Relaxed surfaces of Ho3Er2Se6 (C2/m)

Miller indices refer to the conventional cell with roughly a = 7.0 Å, b = 12.1 Å, c = 7.0 Å, beta = 109.5°. A slab's termination, or an adsorbate's site, needn't be the most stable one. Unless it was free, the lattice is the bulk crystal's, which may come from another functional.

A (131) slab with O added as an adsorbate (Er6Ho9OSe18), relaxed in RPBE with the first 22 atoms held:
34
Lattice="9.0857 0 0 3.6368 10.9211 0 0 0 21.1357" pbc="T T F"
Se 6.365 0.915 5.966
Se 0.919 2.736 6.28
Se 4.567 4.507 6.346
Se 8.258 6.324 6.343
Se 6.32 10.064 6.29
Se 11.722 8.234 6.365
Ho 3.647 1.817 6.647
Er 7.275 3.655 6.617
Ho 9.002 9.086 6.619
Er 3.633 10.907 6.591
Ho 1.87 5.465 6.718
Se 5.423 7.274 9.123
Se 8.992 0.043 9.282
Ho 0.941 2.75 9.32
Se 7.261 3.562 9.311
Er 4.574 4.544 9.317
Ho 8.173 6.375 9.318
Er 11.772 8.206 9.319
Se 9.085 9.188 9.325
Ho 6.319 10 9.316
Se 3.717 1.786 9.353
Se 1.838 5.476 9.513
O 7.827 6.632 11.403
Ho 12.444 10.903 12.017
Er 3.743 1.774 12.071
Ho 5.551 7.259 12.065
Se 0.889 2.654 12.344
Se 5.028 4.427 12.261
Se 2.722 8.111 12.259
Er 8.866 8.543 12.297
Se 6.226 10.035 12.28
Ho 7.878 4.783 12.523
Se 6.102 0.378 12.782
Se 7.588 6.883 14.319

A (131) slab with CO added as an adsorbate (CEr6Ho9OSe18), relaxed in RPBE with the first 22 atoms held:
35
Lattice="9.0857 0 0 3.6368 10.9211 0 0 0 21.1357" pbc="T T F"
Se 6.365 0.915 5.966
Se 0.919 2.736 6.28
Se 4.567 4.507 6.346
Se 8.258 6.324 6.343
Se 6.32 10.064 6.29
Se 11.722 8.234 6.365
Ho 3.647 1.817 6.647
Er 7.275 3.655 6.617
Ho 9.002 9.086 6.619
Er 3.633 10.907 6.591
Ho 1.87 5.465 6.718
Se 5.423 7.274 9.123
Se 8.992 0.043 9.282
Ho 0.941 2.75 9.32
Se 7.261 3.562 9.311
Er 4.574 4.544 9.317
Ho 8.173 6.375 9.318
Er 11.772 8.206 9.319
Se 9.085 9.188 9.325
Ho 6.319 10 9.316
Se 3.717 1.786 9.353
Se 1.838 5.476 9.513
Ho 5.388 7.28 11.917
Ho 9.043 0.007 11.989
Ho 7.32 3.666 12.018
Er 9.071 9.097 12.019
Er 3.591 1.867 12.152
Se 9.972 2.69 12.314
Se 4.616 4.553 12.252
Se 8.09 6.427 12.282
Se 11.779 8.238 12.286
Se 6.33 9.995 12.334
Se 6.363 0.902 12.613
C 3.42 1.982 14.592
O 3.297 2.062 15.737

A (131) slab with CO added as an adsorbate (CEr6Ho9OSe18), relaxed in RPBE with the first 22 atoms held:
35
Lattice="9.0857 0 0 3.6368 10.9211 0 0 0 21.1357" pbc="T T F"
Se 6.365 0.915 5.966
Se 0.919 2.736 6.28
Se 4.567 4.507 6.346
Se 8.258 6.324 6.343
Se 6.32 10.064 6.29
Se 11.722 8.234 6.365
Ho 3.647 1.817 6.647
Er 7.275 3.655 6.617
Ho 9.002 9.086 6.619
Er 3.633 10.907 6.591
Ho 1.87 5.465 6.718
Se 5.423 7.274 9.123
Se 8.992 0.043 9.282
Ho 0.941 2.75 9.32
Se 7.261 3.562 9.311
Er 4.574 4.544 9.317
Ho 8.173 6.375 9.318
Er 11.772 8.206 9.319
Se 9.085 9.188 9.325
Ho 6.319 10 9.316
Se 3.717 1.786 9.353
Se 1.838 5.476 9.513
Ho 5.38 7.286 11.919
Ho 9.057 0.011 11.988
Er 3.647 1.856 12.045
Er 9.075 9.113 12.019
Ho 7.366 3.7 12.117
Se 4.591 4.538 12.242
Se 0.965 2.67 12.326
Se 8.094 6.472 12.265
Se 11.78 8.243 12.289
Se 6.339 10.02 12.35
Se 6.337 0.891 12.633
C 7.471 3.895 14.581
O 7.548 4.028 15.723

A (131) slab with CO added as an adsorbate (CEr6Ho9OSe18), relaxed in RPBE with the first 22 atoms held:
35
Lattice="9.0857 0 0 3.6368 10.9211 0 0 0 21.1357" pbc="T T F"
Se 6.365 0.915 5.966
Se 0.919 2.736 6.28
Se 4.567 4.507 6.346
Se 8.258 6.324 6.343
Se 6.32 10.064 6.29
Se 11.722 8.234 6.365
Ho 3.647 1.817 6.647
Er 7.275 3.655 6.617
Ho 9.002 9.086 6.619
Er 3.633 10.907 6.591
Ho 1.87 5.465 6.718
Se 5.423 7.274 9.123
Se 8.992 0.043 9.282
Ho 0.941 2.75 9.32
Se 7.261 3.562 9.311
Er 4.574 4.544 9.317
Ho 8.173 6.375 9.318
Er 11.772 8.206 9.319
Se 9.085 9.188 9.325
Ho 6.319 10 9.316
Se 3.717 1.786 9.353
Se 1.838 5.476 9.513
C 7.489 6.754 11.422
O 8.914 6.375 11.578
Ho 8.66 0.077 12.044
Er 3.668 1.803 12.114
Ho 5.48 7.254 12.199
Se 11.733 8.238 12.222
Se 6.108 10.102 12.239
Se 9.913 2.679 12.323
Se 4.875 4.39 12.251
Er 8.728 8.425 12.534
Ho 7.766 4.871 12.73
Se 5.991 0.405 12.856
Se 7.366 6.92 14.569
